Relaxed structures from a DFT study of the gas-phase abstraction Ru(dmbd)(CO)3 + OH → Ru(CH3C(CH2)C(CH2)CH2)(CO)3 + H2O; dmbd: 2,3-dimethylbutadiene

They can include metastable forms and fragments. Learned potentials proposed many of the starting structures.

The reactants' complex (9 C, 11 H, 4 O and 1 Ru atoms, doublet), relaxed in ωB97X-D3(BJ):
25
pbc="F F F"
Ru 0.933 0.296 -0.694
C 0.02 1.86 0.553
H 0.746 2.136 1.323
H -0.467 2.718 0.079
C -0.778 0.68 0.716
C -2.228 0.631 0.322
H -2.404 -0.199 -0.377
H -2.852 0.482 1.219
H -2.535 1.574 -0.152
C -0.097 -0.499 1.159
C 1.317 -0.384 1.363
H 1.86 -1.317 1.542
H 1.72 0.471 1.912
C -0.814 -1.814 1.281
H -1.514 -1.768 2.133
H -1.377 -2.043 0.366
H -0.101 -2.629 1.47
C 0.323 1.116 -2.339
O -0.014 1.655 -3.285
C 1.626 -1.342 -1.515
O 2.094 -2.28 -1.956
C 2.563 1.247 -0.582
O 3.531 1.84 -0.448
O -0.749 -1.284 -1.567
H -0.802 -1.148 -2.524
